Relaxed structures from a DFT study of an adlayer of atomic F on Ru(0001)

They can include metastable forms and reference structures, such as a clean host or a free molecule. Learned potentials proposed many of the starting structures, and made any amorphous part.

A slab (FRu64), relaxed in rev-vdW-DF2 with the first 32 atoms held:
65
Lattice="10.8425 0 0 -5.4212 9.3898 0 0 0 22.5" pbc="T T F"
Ru 0 1.565 6
Ru 2.711 1.565 6
Ru 5.421 1.565 6
Ru 8.132 1.565 6
Ru -1.355 3.912 6
Ru 1.355 3.912 6
Ru 4.066 3.912 6
Ru 6.777 3.912 6
Ru -2.711 6.26 6
Ru 0 6.26 6
Ru 2.711 6.26 6
Ru 5.421 6.26 6
Ru -4.066 8.607 6
Ru -1.355 8.607 6
Ru 1.355 8.607 6
Ru 4.066 8.607 6
Ru 1.355 0.783 8.138
Ru 4.066 0.783 8.138
Ru 6.777 0.783 8.138
Ru 9.487 0.783 8.138
Ru 0 3.13 8.138
Ru 2.711 3.13 8.138
Ru 5.421 3.13 8.138
Ru 8.132 3.13 8.138
Ru -1.355 5.477 8.138
Ru 1.355 5.477 8.138
Ru 4.066 5.477 8.138
Ru 6.777 5.477 8.138
Ru -2.711 7.825 8.138
Ru 0 7.825 8.138
Ru 2.711 7.825 8.138
Ru 5.421 7.825 8.138
Ru 0.006 1.567 10.261
Ru 2.718 1.563 10.286
Ru 5.429 1.557 10.272
Ru 8.137 1.562 10.283
Ru -1.347 3.906 10.269
Ru 1.363 3.906 10.268
Ru 4.07 3.91 10.271
Ru 6.787 3.91 10.272
Ru -2.706 6.257 10.268
Ru 0.007 6.256 10.268
Ru 2.72 6.257 10.268
Ru 5.427 6.254 10.286
Ru -4.054 8.601 10.259
Ru -1.351 8.604 10.268
Ru 1.365 8.603 10.269
Ru 4.067 8.601 10.261
Ru 1.349 0.774 12.333
Ru 4.081 0.781 12.331
Ru 6.769 0.78 12.332
Ru 9.502 0.774 12.337
Ru 2.721 3.138 12.333
Ru 5.426 3.127 12.334
Ru 8.131 3.138 12.332
Ru 0.005 3.163 12.329
Ru -1.351 5.477 12.332
Ru 1.355 5.478 12.332
Ru 4.064 5.465 12.333
Ru 6.785 5.465 12.331
Ru -2.68 7.808 12.327
Ru 0.002 7.822 12.332
Ru 2.684 7.804 12.329
Ru 5.426 7.835 12.333
F 10.825 0.008 13.983

A slab (FRu64), relaxed in rev-vdW-DF2 with the first 32 atoms held:
65
Lattice="10.8425 0 0 -5.4212 9.3898 0 0 0 22.5" pbc="T T F"
Ru 0 1.565 6
Ru 2.711 1.565 6
Ru 5.421 1.565 6
Ru 8.132 1.565 6
Ru -1.355 3.912 6
Ru 1.355 3.912 6
Ru 4.066 3.912 6
Ru 6.777 3.912 6
Ru -2.711 6.26 6
Ru 0 6.26 6
Ru 2.711 6.26 6
Ru 5.421 6.26 6
Ru -4.066 8.607 6
Ru -1.355 8.607 6
Ru 1.355 8.607 6
Ru 4.066 8.607 6
Ru 1.355 0.783 8.138
Ru 4.066 0.783 8.138
Ru 6.777 0.783 8.138
Ru 9.487 0.783 8.138
Ru 0 3.13 8.138
Ru 2.711 3.13 8.138
Ru 5.421 3.13 8.138
Ru 8.132 3.13 8.138
Ru -1.355 5.477 8.138
Ru 1.355 5.477 8.138
Ru 4.066 5.477 8.138
Ru 6.777 5.477 8.138
Ru -2.711 7.825 8.138
Ru 0 7.825 8.138
Ru 2.711 7.825 8.138
Ru 5.421 7.825 8.138
Ru 0.006 1.559 10.286
Ru 2.716 1.563 10.268
Ru 5.428 1.561 10.268
Ru 8.141 1.562 10.269
Ru -1.355 3.906 10.261
Ru 1.367 3.906 10.259
Ru 4.07 3.909 10.269
Ru 6.786 3.908 10.269
Ru -2.706 6.257 10.283
Ru 0.006 6.262 10.26
Ru 2.719 6.258 10.287
Ru 5.428 6.252 10.272
Ru -4.056 8.605 10.272
Ru -1.347 8.601 10.269
Ru 1.363 8.601 10.269
Ru 4.07 8.605 10.271
Ru 1.365 0.77 12.332
Ru 4.069 0.782 12.333
Ru 6.776 0.783 12.332
Ru 9.486 0.77 12.333
Ru 0.004 3.14 12.333
Ru 2.741 3.113 12.327
Ru 5.423 3.127 12.333
Ru 8.106 3.109 12.329
Ru -1.341 5.469 12.337
Ru 1.348 5.469 12.333
Ru 4.081 5.476 12.332
Ru 6.769 5.475 12.332
Ru -2.712 7.833 12.332
Ru 2.721 7.832 12.333
Ru 5.426 7.822 12.334
Ru 0.006 7.858 12.329
F -0.018 4.705 13.983

A slab (FRu64), relaxed in rev-vdW-DF2 with the first 32 atoms held:
65
Lattice="10.8425 0 0 -5.4212 9.3898 0 0 0 22.5" pbc="T T F"
Ru 0 1.565 6
Ru 2.711 1.565 6
Ru 5.421 1.565 6
Ru 8.132 1.565 6
Ru -1.355 3.912 6
Ru 1.355 3.912 6
Ru 4.066 3.912 6
Ru 6.777 3.912 6
Ru -2.711 6.26 6
Ru 0 6.26 6
Ru 2.711 6.26 6
Ru 5.421 6.26 6
Ru -4.066 8.607 6
Ru -1.355 8.607 6
Ru 1.355 8.607 6
Ru 4.066 8.607 6
Ru 1.355 0.783 8.138
Ru 4.066 0.783 8.138
Ru 6.777 0.783 8.138
Ru 9.487 0.783 8.138
Ru 0 3.13 8.138
Ru 2.711 3.13 8.138
Ru 5.421 3.13 8.138
Ru 8.132 3.13 8.138
Ru -1.355 5.477 8.138
Ru 1.355 5.477 8.138
Ru 4.066 5.477 8.138
Ru 6.777 5.477 8.138
Ru -2.711 7.825 8.138
Ru 0 7.825 8.138
Ru 2.711 7.825 8.138
Ru 5.421 7.825 8.138
Ru 6.782 3.909 10.239
Ru 0.009 1.56 10.268
Ru 2.715 1.559 10.267
Ru 5.421 1.564 10.277
Ru 8.144 1.564 10.277
Ru -1.349 3.902 10.276
Ru 1.363 3.909 10.27
Ru 4.072 3.901 10.277
Ru -2.71 6.261 10.277
Ru 0.007 6.255 10.267
Ru 2.717 6.256 10.268
Ru 5.434 6.26 10.277
Ru -4.059 8.606 10.267
Ru -1.349 8.604 10.272
Ru 1.363 8.604 10.267
Ru 4.073 8.603 10.27
Ru 6.779 0.746 12.321
Ru 1.356 0.783 12.337
Ru 4.061 0.774 12.33
Ru 9.497 0.774 12.329
Ru 0.013 3.126 12.329
Ru 2.704 3.125 12.33
Ru 5.431 3.133 12.343
Ru 8.127 3.133 12.343
Ru -1.322 5.494 12.321
Ru 1.358 5.474 12.331
Ru 4.042 5.492 12.321
Ru 6.779 5.467 12.343
Ru -2.706 7.833 12.33
Ru 0.003 7.823 12.329
Ru 2.715 7.825 12.331
Ru 5.422 7.832 12.33
F 6.795 3.905 13.987

A slab (FRu64), relaxed in rev-vdW-DF2 with the first 32 atoms held:
65
Lattice="10.8425 0 0 -5.4212 9.3898 0 0 0 22.5" pbc="T T F"
Ru 0 1.565 6
Ru 2.711 1.565 6
Ru 5.421 1.565 6
Ru 8.132 1.565 6
Ru -1.355 3.912 6
Ru 1.355 3.912 6
Ru 4.066 3.912 6
Ru 6.777 3.912 6
Ru -2.711 6.26 6
Ru 0 6.26 6
Ru 2.711 6.26 6
Ru 5.421 6.26 6
Ru -4.066 8.607 6
Ru -1.355 8.607 6
Ru 1.355 8.607 6
Ru 4.066 8.607 6
Ru 1.355 0.783 8.138
Ru 4.066 0.783 8.138
Ru 6.777 0.783 8.138
Ru 9.487 0.783 8.138
Ru 0 3.13 8.138
Ru 2.711 3.13 8.138
Ru 5.421 3.13 8.138
Ru 8.132 3.13 8.138
Ru -1.355 5.477 8.138
Ru 1.355 5.477 8.138
Ru 4.066 5.477 8.138
Ru 6.777 5.477 8.138
Ru -2.711 7.825 8.138
Ru 0 7.825 8.138
Ru 2.711 7.825 8.138
Ru 5.421 7.825 8.138
Ru 0.007 1.563 10.272
Ru 2.719 1.562 10.272
Ru 5.429 1.562 10.27
Ru 8.137 1.562 10.269
Ru -1.35 3.907 10.265
Ru 1.36 3.914 10.271
Ru 4.074 3.908 10.265
Ru 6.783 3.907 10.27
Ru -2.703 6.254 10.273
Ru 0.012 6.253 10.271
Ru 2.711 6.255 10.271
Ru 5.428 6.254 10.272
Ru -4.059 8.603 10.263
Ru -1.347 8.604 10.273
Ru 1.363 8.606 10.265
Ru 4.071 8.603 10.272
Ru 1.358 0.779 12.328
Ru 4.072 0.783 12.334
Ru 6.779 0.783 12.335
Ru 9.488 0.782 12.333
Ru -0.007 3.099 12.326
Ru 2.721 3.1 12.324
Ru 5.426 3.127 12.336
Ru 8.132 3.128 12.335
Ru -1.38 5.48 12.325
Ru 4.097 5.484 12.324
Ru 6.779 5.472 12.334
Ru -2.708 7.824 12.328
Ru -0.015 7.845 12.325
Ru 2.734 7.847 12.326
Ru 5.426 7.824 12.328
Ru 1.361 5.475 12.357
F 1.387 5.46 14.301

A slab (F4Ru64), relaxed in rev-vdW-DF2 with the first 32 atoms held:
68
Lattice="10.8425 0 0 -5.4212 9.3898 0 0 0 22.5" pbc="T T F"
Ru 0 1.565 6
Ru 2.711 1.565 6
Ru 5.421 1.565 6
Ru 8.132 1.565 6
Ru -1.355 3.912 6
Ru 1.355 3.912 6
Ru 4.066 3.912 6
Ru 6.777 3.912 6
Ru -2.711 6.26 6
Ru 0 6.26 6
Ru 2.711 6.26 6
Ru 5.421 6.26 6
Ru -4.066 8.607 6
Ru -1.355 8.607 6
Ru 1.355 8.607 6
Ru 4.066 8.607 6
Ru 1.355 0.783 8.138
Ru 4.066 0.783 8.138
Ru 6.777 0.783 8.138
Ru 9.487 0.783 8.138
Ru 0 3.13 8.138
Ru 2.711 3.13 8.138
Ru 5.421 3.13 8.138
Ru 8.132 3.13 8.138
Ru -1.355 5.477 8.138
Ru 1.355 5.477 8.138
Ru 4.066 5.477 8.138
Ru 6.777 5.477 8.138
Ru -2.711 7.825 8.138
Ru 0 7.825 8.138
Ru 2.711 7.825 8.138
Ru 5.421 7.825 8.138
Ru 0.001 1.558 10.266
Ru 2.722 1.558 10.264
Ru 5.431 1.563 10.274
Ru 8.137 1.562 10.274
Ru -1.355 3.907 10.299
Ru 1.36 3.918 10.26
Ru 4.073 3.908 10.299
Ru 6.783 3.905 10.274
Ru -2.71 6.253 10.266
Ru 0.015 6.251 10.258
Ru 2.708 6.253 10.26
Ru 5.433 6.253 10.264
Ru -4.061 8.604 10.322
Ru -1.349 8.611 10.266
Ru 1.361 8.609 10.299
Ru 4.072 8.61 10.266
Ru 1.359 0.816 12.328
Ru 4.104 0.804 12.321
Ru 6.78 0.801 12.335
Ru 9.457 0.8 12.323
Ru 0.009 3.086 12.326
Ru 2.706 3.092 12.323
Ru 5.439 3.119 12.336
Ru 8.117 3.117 12.335
Ru 6.777 5.433 12.321
Ru -1.381 5.502 12.322
Ru 1.357 5.476 12.341
Ru 4.097 5.5 12.323
Ru -2.674 7.804 12.329
Ru -0.034 7.835 12.322
Ru 2.753 7.838 12.326
Ru 5.394 7.806 12.328
F 1.346 2.346 13.975
F -1.369 7.051 13.976
F 4.063 7.051 13.975
F 1.352 5.478 14.262

A slab (F4Ru64), relaxed in rev-vdW-DF2 with the first 32 atoms held:
68
Lattice="10.8425 0 0 -5.4212 9.3898 0 0 0 22.5" pbc="T T F"
Ru 0 1.565 6
Ru 2.711 1.565 6
Ru 5.421 1.565 6
Ru 8.132 1.565 6
Ru -1.355 3.912 6
Ru 1.355 3.912 6
Ru 4.066 3.912 6
Ru 6.777 3.912 6
Ru -2.711 6.26 6
Ru 0 6.26 6
Ru 2.711 6.26 6
Ru 5.421 6.26 6
Ru -4.066 8.607 6
Ru -1.355 8.607 6
Ru 1.355 8.607 6
Ru 4.066 8.607 6
Ru 1.355 0.783 8.138
Ru 4.066 0.783 8.138
Ru 6.777 0.783 8.138
Ru 9.487 0.783 8.138
Ru 0 3.13 8.138
Ru 2.711 3.13 8.138
Ru 5.421 3.13 8.138
Ru 8.132 3.13 8.138
Ru -1.355 5.477 8.138
Ru 1.355 5.477 8.138
Ru 4.066 5.477 8.138
Ru 6.777 5.477 8.138
Ru -2.711 7.825 8.138
Ru 0 7.825 8.138
Ru 2.711 7.825 8.138
Ru 5.421 7.825 8.138
Ru 0.014 1.556 10.27
Ru 2.716 1.569 10.273
Ru 5.434 1.563 10.29
Ru 8.132 1.552 10.261
Ru -1.346 3.918 10.259
Ru 1.361 3.91 10.273
Ru 4.077 3.896 10.286
Ru 6.779 3.911 10.286
Ru -2.701 6.253 10.287
Ru 0.009 6.26 10.277
Ru 2.704 6.262 10.257
Ru 5.444 6.258 10.274
Ru -4.065 8.605 10.274
Ru -1.342 8.6 10.266
Ru 1.361 8.603 10.281
Ru 4.07 8.607 10.275
Ru 1.395 0.76 12.33
Ru 4.07 0.772 12.33
Ru 6.763 0.768 12.329
Ru 9.48 0.815 12.321
Ru -0.036 3.114 12.312
Ru 5.449 3.121 12.331
Ru 8.133 3.126 12.331
Ru 2.705 3.174 12.343
Ru 1.358 5.445 12.347
Ru -1.35 5.498 12.325
Ru 4.1 5.486 12.297
Ru 6.808 5.459 12.327
Ru -2.696 7.829 12.33
Ru 0.017 7.814 12.324
Ru 2.729 7.825 12.339
Ru 5.397 7.805 12.328
F 2.658 0.031 13.978
F -1.325 2.325 13.975
F 2.265 4.438 14.038
F 4.066 7.168 13.981

A slab (F4Ru64), relaxed in rev-vdW-DF2 with the first 32 atoms held:
68
Lattice="10.8425 0 0 -5.4212 9.3898 0 0 0 22.5" pbc="T T F"
Ru 0 1.565 6
Ru 2.711 1.565 6
Ru 5.421 1.565 6
Ru 8.132 1.565 6
Ru -1.355 3.912 6
Ru 1.355 3.912 6
Ru 4.066 3.912 6
Ru 6.777 3.912 6
Ru -2.711 6.26 6
Ru 0 6.26 6
Ru 2.711 6.26 6
Ru 5.421 6.26 6
Ru -4.066 8.607 6
Ru -1.355 8.607 6
Ru 1.355 8.607 6
Ru 4.066 8.607 6
Ru 1.355 0.783 8.138
Ru 4.066 0.783 8.138
Ru 6.777 0.783 8.138
Ru 9.487 0.783 8.138
Ru 0 3.13 8.138
Ru 2.711 3.13 8.138
Ru 5.421 3.13 8.138
Ru 8.132 3.13 8.138
Ru -1.355 5.477 8.138
Ru 1.355 5.477 8.138
Ru 4.066 5.477 8.138
Ru 6.777 5.477 8.138
Ru -2.711 7.825 8.138
Ru 0 7.825 8.138
Ru 2.711 7.825 8.138
Ru 5.421 7.825 8.138
Ru 0.003 1.573 10.263
Ru 2.716 1.563 10.277
Ru 5.436 1.552 10.263
Ru 8.133 1.56 10.301
Ru -1.34 3.899 10.263
Ru 1.356 3.907 10.301
Ru 4.069 3.92 10.263
Ru 6.782 3.91 10.277
Ru 2.726 6.247 10.263
Ru -2.708 6.267 10.263
Ru 0.005 6.258 10.277
Ru 5.422 6.255 10.301
Ru -4.051 8.594 10.263
Ru -1.354 8.602 10.301
Ru 1.358 8.615 10.263
Ru 4.071 8.605 10.277
Ru 1.327 0.76 12.324
Ru 4.071 0.797 12.329
Ru 6.785 0.785 12.326
Ru 9.506 0.773 12.334
Ru 0.009 3.132 12.326
Ru 2.729 3.121 12.334
Ru 5.392 3.107 12.325
Ru 8.137 3.145 12.329
Ru -1.384 5.455 12.324
Ru 1.361 5.492 12.329
Ru 4.075 5.48 12.326
Ru 6.795 5.468 12.334
Ru -2.702 7.827 12.326
Ru 0.018 7.816 12.334
Ru 2.682 7.802 12.324
Ru 5.427 7.84 12.329
F -0.004 0.011 13.985
F 4.064 2.359 13.985
F -2.713 4.707 13.985
F 1.352 7.052 13.985

A slab (F4Ru64), relaxed in rev-vdW-DF2 with the first 32 atoms held:
68
Lattice="10.8425 0 0 -5.4212 9.3898 0 0 0 22.5" pbc="T T F"
Ru 0 1.565 6
Ru 2.711 1.565 6
Ru 5.421 1.565 6
Ru 8.132 1.565 6
Ru -1.355 3.912 6
Ru 1.355 3.912 6
Ru 4.066 3.912 6
Ru 6.777 3.912 6
Ru -2.711 6.26 6
Ru 0 6.26 6
Ru 2.711 6.26 6
Ru 5.421 6.26 6
Ru -4.066 8.607 6
Ru -1.355 8.607 6
Ru 1.355 8.607 6
Ru 4.066 8.607 6
Ru 1.355 0.783 8.138
Ru 4.066 0.783 8.138
Ru 6.777 0.783 8.138
Ru 9.487 0.783 8.138
Ru 0 3.13 8.138
Ru 2.711 3.13 8.138
Ru 5.421 3.13 8.138
Ru 8.132 3.13 8.138
Ru -1.355 5.477 8.138
Ru 1.355 5.477 8.138
Ru 4.066 5.477 8.138
Ru 6.777 5.477 8.138
Ru -2.711 7.825 8.138
Ru 0 7.825 8.138
Ru 2.711 7.825 8.138
Ru 5.421 7.825 8.138
Ru 0.015 1.558 10.27
Ru 2.713 1.565 10.275
Ru 5.433 1.56 10.288
Ru 8.132 1.554 10.26
Ru -1.344 3.918 10.261
Ru 1.358 3.909 10.276
Ru 4.079 3.894 10.274
Ru 6.779 3.911 10.287
Ru -2.702 6.25 10.291
Ru 0.007 6.257 10.282
Ru 2.706 6.265 10.258
Ru 5.441 6.259 10.287
Ru -4.066 8.601 10.274
Ru -1.343 8.6 10.266
Ru 1.36 8.599 10.278
Ru 4.071 8.604 10.273
Ru 1.395 0.759 12.332
Ru 4.07 0.767 12.331
Ru 6.761 0.767 12.326
Ru 9.484 0.821 12.313
Ru -0.032 3.119 12.322
Ru 5.453 3.112 12.328
Ru 8.136 3.13 12.332
Ru 2.716 3.161 12.33
Ru 4.077 5.444 12.298
Ru -1.349 5.496 12.331
Ru 1.365 5.461 12.34
Ru 6.798 5.457 12.332
Ru -2.699 7.826 12.332
Ru 0.018 7.815 12.325
Ru 2.741 7.838 12.348
Ru 5.38 7.807 12.345
F 2.657 0.03 13.979
F -1.319 2.332 13.977
F 2.594 4.629 13.984
F 4.064 7.557 14.04

A slab (F6Ru64), relaxed in rev-vdW-DF2 with the first 32 atoms held:
70
Lattice="10.8425 0 0 -5.4212 9.3898 0 0 0 22.5" pbc="T T F"
Ru 0 1.565 6
Ru 2.711 1.565 6
Ru 5.421 1.565 6
Ru 8.132 1.565 6
Ru -1.355 3.912 6
Ru 1.355 3.912 6
Ru 4.066 3.912 6
Ru 6.777 3.912 6
Ru -2.711 6.26 6
Ru 0 6.26 6
Ru 2.711 6.26 6
Ru 5.421 6.26 6
Ru -4.066 8.607 6
Ru -1.355 8.607 6
Ru 1.355 8.607 6
Ru 4.066 8.607 6
Ru 1.355 0.783 8.138
Ru 4.066 0.783 8.138
Ru 6.777 0.783 8.138
Ru 9.487 0.783 8.138
Ru 0 3.13 8.138
Ru 2.711 3.13 8.138
Ru 5.421 3.13 8.138
Ru 8.132 3.13 8.138
Ru -1.355 5.477 8.138
Ru 1.355 5.477 8.138
Ru 4.066 5.477 8.138
Ru 6.777 5.477 8.138
Ru -2.711 7.825 8.138
Ru 0 7.825 8.138
Ru 2.711 7.825 8.138
Ru 5.421 7.825 8.138
Ru -0.003 1.557 10.268
Ru 2.726 1.556 10.264
Ru 5.422 1.561 10.265
Ru 8.143 1.558 10.267
Ru -1.353 3.909 10.316
Ru 1.36 3.919 10.266
Ru 4.071 3.912 10.315
Ru 6.781 3.916 10.268
Ru -2.713 6.252 10.268
Ru 0.015 6.251 10.264
Ru 2.711 6.256 10.265
Ru 5.433 6.253 10.267
Ru -4.063 8.604 10.316
Ru -1.351 8.614 10.266
Ru 1.36 8.606 10.315
Ru 4.071 8.611 10.268
Ru 1.338 0.817 12.318
Ru 4.07 0.783 12.34
Ru 6.801 0.821 12.322
Ru 9.488 0.782 12.316
Ru 0.026 3.089 12.322
Ru 2.675 3.106 12.311
Ru 5.472 3.13 12.326
Ru 8.109 3.115 12.33
Ru -1.372 5.512 12.318
Ru 1.359 5.478 12.34
Ru 4.09 5.516 12.322
Ru 6.778 5.477 12.316
Ru -2.684 7.784 12.322
Ru -0.035 7.801 12.311
Ru 2.761 7.825 12.326
Ru 5.399 7.81 12.33
F 6.757 2.347 13.978
F 1.355 2.355 13.966
F -1.355 7.05 13.966
F 4.046 7.042 13.978
F 4.069 0.78 14.258
F 1.358 5.475 14.258

A slab (F6Ru64), relaxed in rev-vdW-DF2 with the first 32 atoms held:
70
Lattice="10.8425 0 0 -5.4212 9.3898 0 0 0 22.5" pbc="T T F"
Ru 0 1.565 6
Ru 2.711 1.565 6
Ru 5.421 1.565 6
Ru 8.132 1.565 6
Ru -1.355 3.912 6
Ru 1.355 3.912 6
Ru 4.066 3.912 6
Ru 6.777 3.912 6
Ru -2.711 6.26 6
Ru 0 6.26 6
Ru 2.711 6.26 6
Ru 5.421 6.26 6
Ru -4.066 8.607 6
Ru -1.355 8.607 6
Ru 1.355 8.607 6
Ru 4.066 8.607 6
Ru 1.355 0.783 8.138
Ru 4.066 0.783 8.138
Ru 6.777 0.783 8.138
Ru 9.487 0.783 8.138
Ru 0 3.13 8.138
Ru 2.711 3.13 8.138
Ru 5.421 3.13 8.138
Ru 8.132 3.13 8.138
Ru -1.355 5.477 8.138
Ru 1.355 5.477 8.138
Ru 4.066 5.477 8.138
Ru 6.777 5.477 8.138
Ru -2.711 7.825 8.138
Ru 0 7.825 8.138
Ru 2.711 7.825 8.138
Ru 5.421 7.825 8.138
Ru -0.01 1.553 10.264
Ru 2.724 1.554 10.267
Ru 5.425 1.565 10.271
Ru 8.14 1.555 10.298
Ru -1.351 3.907 10.273
Ru 1.36 3.919 10.271
Ru 4.063 3.908 10.273
Ru 6.783 3.889 10.267
Ru 0.001 6.249 10.287
Ru -2.686 6.267 10.271
Ru 2.72 6.256 10.271
Ru 5.408 6.269 10.273
Ru -4.061 8.604 10.278
Ru -1.358 8.608 10.298
Ru 1.369 8.611 10.263
Ru 4.07 8.607 10.3
Ru 1.35 0.814 12.311
Ru 4.116 0.782 12.346
Ru 6.746 0.787 12.34
Ru 9.477 0.77 12.332
Ru 0.024 3.1 12.314
Ru 2.682 3.109 12.313
Ru 8.166 3.143 12.336
Ru 5.396 3.171 12.324
Ru -1.38 5.426 12.335
Ru 4.084 5.437 12.336
Ru 1.373 5.504 12.331
Ru 6.787 5.475 12.262
Ru -2.76 7.823 12.34
Ru 0.016 7.802 12.303
Ru 2.697 7.808 12.33
Ru 5.457 7.845 12.347
F 5.419 0.479 14.03
F 1.353 2.352 13.97
F -2.401 4.535 14.01
F 5.041 4.475 14.018
F 1.444 6.987 13.976
F -4.051 7.467 14.026

A slab (F6Ru64), relaxed in rev-vdW-DF2 with the first 32 atoms held:
70
Lattice="10.8425 0 0 -5.4212 9.3898 0 0 0 22.5" pbc="T T F"
Ru 0 1.565 6
Ru 2.711 1.565 6
Ru 5.421 1.565 6
Ru 8.132 1.565 6
Ru -1.355 3.912 6
Ru 1.355 3.912 6
Ru 4.066 3.912 6
Ru 6.777 3.912 6
Ru -2.711 6.26 6
Ru 0 6.26 6
Ru 2.711 6.26 6
Ru 5.421 6.26 6
Ru -4.066 8.607 6
Ru -1.355 8.607 6
Ru 1.355 8.607 6
Ru 4.066 8.607 6
Ru 1.355 0.783 8.138
Ru 4.066 0.783 8.138
Ru 6.777 0.783 8.138
Ru 9.487 0.783 8.138
Ru 0 3.13 8.138
Ru 2.711 3.13 8.138
Ru 5.421 3.13 8.138
Ru 8.132 3.13 8.138
Ru -1.355 5.477 8.138
Ru 1.355 5.477 8.138
Ru 4.066 5.477 8.138
Ru 6.777 5.477 8.138
Ru -2.711 7.825 8.138
Ru 0 7.825 8.138
Ru 2.711 7.825 8.138
Ru 5.421 7.825 8.138
Ru -0.005 1.558 10.264
Ru 2.725 1.558 10.265
Ru 5.413 1.556 10.268
Ru 8.15 1.554 10.263
Ru -1.351 3.914 10.29
Ru 1.361 3.917 10.269
Ru 4.068 3.911 10.315
Ru 6.78 3.924 10.268
Ru -2.709 6.255 10.281
Ru 0.004 6.257 10.283
Ru 2.71 6.253 10.269
Ru 5.434 6.251 10.265
Ru -4.062 8.605 10.291
Ru -1.35 8.608 10.281
Ru 1.356 8.603 10.29
Ru 4.07 8.615 10.264
Ru 1.36 0.816 12.309
Ru 4.066 0.761 12.347
Ru 6.775 0.812 12.307
Ru 9.488 0.782 12.342
Ru 0.038 3.141 12.326
Ru 2.671 3.124 12.32
Ru 5.464 3.105 12.315
Ru 8.106 3.117 12.307
Ru -1.325 5.497 12.322
Ru 1.327 5.494 12.327
Ru 4.051 5.515 12.32
Ru 6.795 5.488 12.346
Ru -2.685 7.81 12.323
Ru -0.002 7.789 12.322
Ru 2.72 7.786 12.326
Ru 5.395 7.804 12.309
F 6.765 2.355 13.947
F 1.35 2.357 13.957
F 4.055 7.042 13.956
F 4.041 0.706 14.271
F 9.492 0.78 14.258
F 6.83 5.537 14.271

A slab (F6Ru64), relaxed in rev-vdW-DF2 with the first 32 atoms held:
70
Lattice="10.8425 0 0 -5.4212 9.3898 0 0 0 22.5" pbc="T T F"
Ru 0 1.565 6
Ru 2.711 1.565 6
Ru 5.421 1.565 6
Ru 8.132 1.565 6
Ru -1.355 3.912 6
Ru 1.355 3.912 6
Ru 4.066 3.912 6
Ru 6.777 3.912 6
Ru -2.711 6.26 6
Ru 0 6.26 6
Ru 2.711 6.26 6
Ru 5.421 6.26 6
Ru -4.066 8.607 6
Ru -1.355 8.607 6
Ru 1.355 8.607 6
Ru 4.066 8.607 6
Ru 1.355 0.783 8.138
Ru 4.066 0.783 8.138
Ru 6.777 0.783 8.138
Ru 9.487 0.783 8.138
Ru 0 3.13 8.138
Ru 2.711 3.13 8.138
Ru 5.421 3.13 8.138
Ru 8.132 3.13 8.138
Ru -1.355 5.477 8.138
Ru 1.355 5.477 8.138
Ru 4.066 5.477 8.138
Ru 6.777 5.477 8.138
Ru -2.711 7.825 8.138
Ru 0 7.825 8.138
Ru 2.711 7.825 8.138
Ru 5.421 7.825 8.138
Ru -0.002 1.561 10.265
Ru 2.727 1.554 10.261
Ru 5.417 1.553 10.268
Ru 8.14 1.561 10.265
Ru -1.354 3.909 10.317
Ru 1.359 3.92 10.269
Ru 4.063 3.915 10.292
Ru 6.791 3.915 10.263
Ru -2.712 6.25 10.276
Ru 0.016 6.248 10.265
Ru 2.71 6.256 10.285
Ru 5.427 6.261 10.264
Ru -4.064 8.601 10.293
Ru -1.354 8.615 10.264
Ru 1.363 8.602 10.297
Ru 4.068 8.599 10.28
Ru 9.486 0.748 12.319
Ru 1.332 0.807 12.318
Ru 4.063 0.774 12.34
Ru 6.81 0.799 12.324
Ru 0.022 3.09 12.324
Ru 2.673 3.102 12.309
Ru 5.452 3.109 12.295
Ru 8.109 3.093 12.33
Ru -1.366 5.51 12.319
Ru 1.368 5.486 12.349
Ru 4.116 5.503 12.338
Ru 6.724 5.485 12.336
Ru -2.695 7.791 12.323
Ru -0.027 7.799 12.309
Ru 2.744 7.844 12.327
Ru 5.407 7.852 12.318
F 6.822 2.343 13.964
F 1.354 2.354 13.959
F 5.454 5.266 14.038
F -1.375 7.046 13.956
F 4.061 0.788 14.257
F 1.349 5.484 14.271

A slab (F8Ru64), relaxed in rev-vdW-DF2 with the first 32 atoms held:
72
Lattice="10.8425 0 0 -5.4212 9.3898 0 0 0 22.5" pbc="T T F"
Ru 0 1.565 6
Ru 2.711 1.565 6
Ru 5.421 1.565 6
Ru 8.132 1.565 6
Ru -1.355 3.912 6
Ru 1.355 3.912 6
Ru 4.066 3.912 6
Ru 6.777 3.912 6
Ru -2.711 6.26 6
Ru 0 6.26 6
Ru 2.711 6.26 6
Ru 5.421 6.26 6
Ru -4.066 8.607 6
Ru -1.355 8.607 6
Ru 1.355 8.607 6
Ru 4.066 8.607 6
Ru 1.355 0.783 8.138
Ru 4.066 0.783 8.138
Ru 6.777 0.783 8.138
Ru 9.487 0.783 8.138
Ru 0 3.13 8.138
Ru 2.711 3.13 8.138
Ru 5.421 3.13 8.138
Ru 8.132 3.13 8.138
Ru -1.355 5.477 8.138
Ru 1.355 5.477 8.138
Ru 4.066 5.477 8.138
Ru 6.777 5.477 8.138
Ru -2.711 7.825 8.138
Ru 0 7.825 8.138
Ru 2.711 7.825 8.138
Ru 5.421 7.825 8.138
Ru -0.007 1.557 10.268
Ru 2.726 1.556 10.265
Ru 5.414 1.557 10.268
Ru 8.147 1.556 10.266
Ru -1.353 3.911 10.306
Ru 1.359 3.923 10.268
Ru 4.069 3.911 10.306
Ru 6.78 3.922 10.268
Ru -2.718 6.252 10.268
Ru 0.015 6.251 10.265
Ru 2.704 6.252 10.268
Ru 5.436 6.251 10.265
Ru -4.063 8.606 10.306
Ru -1.352 8.617 10.268
Ru 1.358 8.606 10.306
Ru 4.069 8.617 10.268
Ru 1.358 0.82 12.307
Ru 4.066 0.782 12.341
Ru 6.779 0.821 12.307
Ru 9.487 0.783 12.342
Ru 0.039 3.107 12.313
Ru 2.679 3.108 12.307
Ru 5.46 3.107 12.313
Ru 8.101 3.109 12.307
Ru -1.353 5.516 12.307
Ru 1.355 5.478 12.342
Ru 4.069 5.515 12.307
Ru 6.776 5.477 12.341
Ru -2.672 7.802 12.313
Ru -0.031 7.803 12.307
Ru 2.749 7.803 12.313
Ru 5.389 7.803 12.307
F 1.349 2.352 13.945
F 6.769 2.351 13.944
F -1.363 7.045 13.944
F 4.059 7.046 13.944
F 4.062 0.784 14.254
F 9.488 0.782 14.255
F 1.356 5.476 14.255
F 6.773 5.478 14.255
